Relaxed structures: GaAs/In0.125Ga0.875As on In0.125Al0.875As(001)

Each layer is strained to the substrate's lattice, and an alloy is one quasirandom cell.

A superlattice of the two layers (As48Ga44In4), relaxed in r2SCAN:
96
Lattice="8.0865 0 0 0 8.0865 0 0 0 33.8551" pbc="T T T"
Ga 0.02 4.062 0.702
Ga 4.025 4.063 0.749
Ga 0.019 8.064 0.695
Ga 4.026 8.064 0.704
As 6.076 4.046 2.095
As 2.011 4.066 2.136
As 2.02 8.062 2.118
As 6.068 8.082 2.078
Ga 2.019 2.018 3.492
Ga 6.069 2.018 3.482
Ga 2.018 6.068 3.534
Ga 6.069 6.067 3.49
As 4.046 2.02 4.882
As 8.084 2.019 4.887
As 4.053 6.065 4.898
As 8.076 6.067 4.904
Ga 4.047 0.003 6.286
Ga 8.083 0.003 6.286
Ga 4.047 4.04 6.286
Ga 8.083 4.04 6.287
As 2.019 0.001 7.674
As 6.067 0.002 7.679
As 2.021 4.043 7.679
As 6.066 4.041 7.685
Ga 2.018 2.018 9.071
Ga 6.068 2.018 9.072
Ga 2.018 6.068 9.072
Ga 6.068 6.069 9.073
As 4.045 2.011 10.454
As 8.084 2.019 10.471
As 4.044 6.076 10.46
As 8.086 6.067 10.477
Ga 4.046 4.04 11.823
Ga 4.046 0.004 11.87
Ga 8.083 0.004 11.876
Ga 8.083 4.04 11.868
As 2.046 4.033 13.223
As 6.04 4.041 13.24
As 2.024 0.01 13.266
As 6.061 0.004 13.282
Ga 2.041 6.046 14.612
Ga 2.041 2.042 14.657
Ga 6.043 2.042 14.665
Ga 6.042 6.047 14.654
As 0.003 2.116 16.012
As 0.021 5.976 15.97
As 4.038 2.023 16.104
As 4.016 6.064 16.061
Ga 0.024 4.067 17.476
Ga 4.022 4.064 17.49
In 0.025 8.071 17.483
Ga 4.016 8.066 17.492
As 6.07 4.14 18.839
As 2.021 4.047 18.936
As 5.972 7.989 18.922
As 2.11 0.002 19.021
Ga 2.038 2.041 20.385
In 6.053 2.042 20.361
Ga 2.035 6.05 20.381
Ga 6.049 6.046 20.369
As 4.045 6.049 21.795
As 8.083 6.063 21.773
As 0.087 2.022 21.85
As 3.959 2.031 21.873
Ga 0.015 4.058 23.212
Ga 4.03 4.057 23.214
Ga 0.014 8.071 23.213
Ga 4.03 8.069 23.215
As 6.065 0 24.608
As 6.052 4.043 24.587
As 2.035 4.056 24.609
As 2.022 8.074 24.629
Ga 2.037 2.036 26.005
Ga 6.049 2.036 26.004
Ga 2.036 6.052 26.002
Ga 6.047 6.051 26
As 0.01 5.981 27.343
As 4.042 2.019 27.445
As 0 2.109 27.366
As 4.028 6.067 27.422
Ga 0.02 4.06 28.831
Ga 4.029 4.058 28.837
Ga 4.025 8.07 28.849
In 0.021 8.075 28.855
As 6.068 4.132 30.195
As 2.025 4.043 30.28
As 5.968 7.993 30.294
As 2.118 0.004 30.378
Ga 2.044 2.046 31.738
In 6.048 2.046 31.732
Ga 2.041 6.044 31.727
Ga 6.045 6.037 31.724
As 0.001 6.059 33.112
As 0.094 2.023 33.202
As 3.953 2.044 33.245
As 4.043 6.037 33.154
